Relaxed structures: Pnma LaAsTe(100) on Fm-3m PbF2(111)

2 cells of LaAsTe(100) on 6 of PbF2(111), with [010] along [10-1]; the film is strained by +4.5% and −0.4% in the plane and −1.6% along its normal. The learned potential PET-MAD placed the film on the substrate, for up to three pairs of terminations. DFT then relaxed up to 6 Å on each side of the interface, with the rest of the substrate held and the rest of the film rigid, and the same atoms of each slab alone.

The interface (24 As, 72 F, 24 La, 36 Pb and 24 Te atoms), relaxed in r2SCAN+rVV10:
180
Lattice="4.1675 0 0 0 21.655 0 0 0 57.6" pbc="T T F"
F 4.166 0.006 7.014
F 2.083 3.616 7.014
F 4.166 7.225 7.014
F 2.083 10.834 7.014
F 4.166 14.443 7.014
F 2.083 18.052 7.014
Pb 2.077 1.208 7.677
Pb 4.161 4.817 7.677
Pb 2.077 8.426 7.677
Pb 4.161 12.036 7.677
Pb 2.077 15.645 7.677
Pb 4.161 19.254 7.677
F 4.167 2.412 8.604
F 2.083 6.021 8.604
F 4.167 9.63 8.604
F 2.083 13.239 8.604
F 4.167 16.849 8.604
F 2.083 20.458 8.604
F 2.085 1.206 10.138
F 0.001 4.815 10.138
F 2.085 8.425 10.138
F 0.001 12.034 10.138
F 2.085 15.643 10.138
F 0.001 19.252 10.138
Pb 4.164 2.409 11.064
Pb 2.08 6.019 11.064
Pb 4.164 9.628 11.064
Pb 2.08 13.237 11.064
Pb 4.164 16.846 11.064
Pb 2.08 20.455 11.064
F 0 0 11.934
F 2.084 3.609 11.934
F 0 7.218 11.934
F 2.084 10.828 11.934
F 0 14.437 11.934
F 2.084 18.046 11.934
F 0 2.406 13.636
F 2.084 6.015 13.636
F 0 9.624 13.636
F 2.084 13.234 13.636
F 0 16.843 13.636
F 2.084 20.452 13.636
Pb 0 0 14.486
Pb 2.084 3.609 14.486
Pb 0 7.218 14.486
Pb 2.084 10.828 14.486
Pb 0 14.437 14.486
Pb 2.084 18.046 14.486
F 2.084 1.203 15.337
F 0 4.812 15.337
F 2.084 8.421 15.337
F 0 12.03 15.337
F 2.084 15.64 15.337
F 0 19.249 15.337
F 0 0 17.038
F 2.084 3.609 17.038
F 0 7.218 17.038
F 2.084 10.828 17.038
F 0 14.437 17.038
F 2.084 18.046 17.038
Pb 2.084 1.203 17.889
Pb 0 4.812 17.889
Pb 2.084 8.421 17.889
Pb 0 12.03 17.889
Pb 2.084 15.64 17.889
Pb 0 19.249 17.889
F 0 2.406 18.74
F 2.084 6.015 18.74
F 0 9.624 18.74
F 2.084 13.234 18.74
F 0 16.843 18.74
F 2.084 20.452 18.74
F 2.084 1.203 20.441
F 0 4.812 20.441
F 2.084 8.421 20.441
F 0 12.03 20.441
F 2.084 15.64 20.441
F 0 19.249 20.441
Pb 0.042 2.334 21.248
Pb 2.085 6.063 21.268
Pb 2.046 13.165 21.254
Pb 4.165 16.893 21.271
Pb 0.018 9.673 21.394
Pb 2.067 20.495 21.395
F 2.123 3.656 21.994
F 4.134 14.481 22.004
F 2.111 10.794 22.128
F 4.141 21.621 22.125
F 0.011 7.274 22.383
F 2.07 18.101 22.379
F 0.221 2.486 23.649
F 1.903 13.312 23.657
F 2.072 6.032 23.821
F 0.003 16.884 23.822
F 0.048 9.595 24.115
F 2.037 20.414 24.115
Pb 2.321 3.647 24.37
Pb 3.935 14.489 24.383
Pb 0.09 7.29 24.803
Pb 1.997 18.123 24.809
Pb 2.334 10.73 25.221
Pb 3.938 21.56 25.221
F 2.131 8.396 25.381
F 4.121 19.227 25.413
F 1.923 1.53 25.547
F 0.166 12.382 25.543
F 0.413 4.117 25.809
F 1.714 14.958 25.804
La 1.084 2.675 27.612
La 1.086 13.491 27.6
Te 3.257 0.294 28.352
Te 3.082 11.115 28.351
As 3.117 4.583 28.836
As 3.225 15.412 28.821
Te 1.081 8.058 30.136
Te 1.102 18.884 30.132
As 1.123 3.807 30.345
As 1.066 14.633 30.327
La 1.101 0.316 31.102
La 1.078 11.146 31.103
La 3.172 6.099 31.512
La 3.179 16.921 31.507
Te 3.152 2.555 32.414
Te 3.193 13.386 32.413
As 3.168 9.211 32.497
As 3.18 20.036 32.497
As 1.09 10.042 33.947
As 1.09 20.869 33.947
Te 1.091 5.919 33.973
Te 1.091 16.747 33.973
La 1.089 2.619 34.983
La 1.089 13.447 34.983
La 3.172 8.027 35.377
La 3.172 18.854 35.377
Te 3.175 0.51 36.386
As 3.174 4.63 36.416
Te 3.175 11.338 36.386
As 3.174 15.457 36.416
As 1.093 3.839 37.836
As 1.093 14.666 37.836
Te 1.091 7.962 37.858
Te 1.091 18.789 37.858
La 1.092 0.435 38.871
La 1.092 11.263 38.871
La 3.177 5.855 39.261
La 3.177 16.682 39.261
Te 3.175 2.544 40.273
As 3.175 9.252 40.301
Te 3.175 13.371 40.273
As 3.175 20.08 40.301
Te 1.091 5.919 41.746
As 1.09 10.042 41.721
Te 1.091 16.747 41.746
As 1.09 20.869 41.721
La 1.089 2.619 42.756
La 1.089 13.447 42.756
La 3.172 8.027 43.151
La 3.172 18.854 43.151
Te 3.175 0.51 44.16
As 3.174 4.63 44.189
Te 3.175 11.338 44.16
As 3.174 15.457 44.189
As 1.085 3.794 45.595
As 1.085 14.621 45.595
Te 1.09 7.947 45.661
Te 1.09 18.775 45.661
La 1.097 0.61 46.666
La 1.097 11.437 46.666
La 3.172 5.752 46.996
La 3.172 16.579 46.996
Te 3.181 2.612 47.972
As 3.171 9.226 47.961
Te 3.181 13.44 47.972
As 3.171 20.053 47.961
As 1.09 9.937 49.418
As 1.09 20.764 49.418
Te 1.086 5.782 49.654
Te 1.086 16.61 49.654
La 3.169 7.941 50.453
La 3.169 18.769 50.453

The strained slab of Pnma LaAsTe(100) alone (24 As, 24 La and 24 Te atoms), relaxed in r2SCAN+rVV10:
72
Lattice="4.1675 0 0 0 21.655 0 0 0 35.84" pbc="T T F"
La 1.096 2.664 6.524
La 1.096 13.492 6.524
Te 3.18 0.513 7.354
Te 3.18 11.341 7.354
As 3.18 4.667 7.589
As 3.18 15.494 7.589
Te 1.097 8.162 9.018
Te 1.097 18.989 9.018
As 1.096 3.923 9.109
As 1.096 14.75 9.109
La 1.096 0.441 9.976
La 1.096 11.268 9.976
La 3.181 6.19 10.349
La 3.18 17.018 10.349
Te 3.18 2.707 11.255
Te 3.18 13.534 11.255
As 3.179 9.31 11.356
As 3.179 20.138 11.356
Te 1.097 6.024 12.825
As 1.097 10.146 12.8
Te 1.097 16.851 12.825
As 1.097 20.974 12.8
La 1.096 2.724 13.836
La 1.096 13.551 13.836
La 3.179 8.131 14.23
La 3.179 18.958 14.23
Te 3.182 0.615 15.239
Te 3.182 11.442 15.239
As 3.18 4.734 15.269
As 3.18 15.562 15.269
As 1.099 3.943 16.689
Te 1.098 8.066 16.712
As 1.099 14.771 16.689
Te 1.098 18.894 16.712
La 1.099 0.54 17.724
La 1.099 11.367 17.724
La 3.183 5.959 18.114
La 3.183 16.787 18.114
Te 3.181 2.648 19.126
Te 3.181 13.476 19.126
As 3.182 9.357 19.154
As 3.182 20.184 19.154
Te 1.097 6.024 20.599
As 1.097 10.146 20.574
Te 1.097 16.851 20.599
As 1.097 20.974 20.574
La 1.096 2.724 21.609
La 1.096 13.551 21.609
La 3.179 8.131 22.004
La 3.179 18.958 22.004
Te 3.182 0.615 23.013
As 3.18 4.734 23.042
Te 3.182 11.442 23.013
As 3.18 15.562 23.042
As 1.092 3.898 24.448
As 1.092 14.726 24.448
Te 1.097 8.052 24.514
Te 1.097 18.879 24.514
La 1.104 0.714 25.52
La 1.104 11.542 25.52
La 3.178 5.856 25.849
La 3.178 16.684 25.849
Te 3.188 2.716 26.825
As 3.178 9.33 26.814
Te 3.188 13.544 26.825
As 3.178 20.158 26.814
As 1.097 10.041 28.271
As 1.097 20.868 28.271
Te 1.093 5.886 28.507
Te 1.093 16.714 28.507
La 3.175 8.046 29.306
La 3.175 18.873 29.306
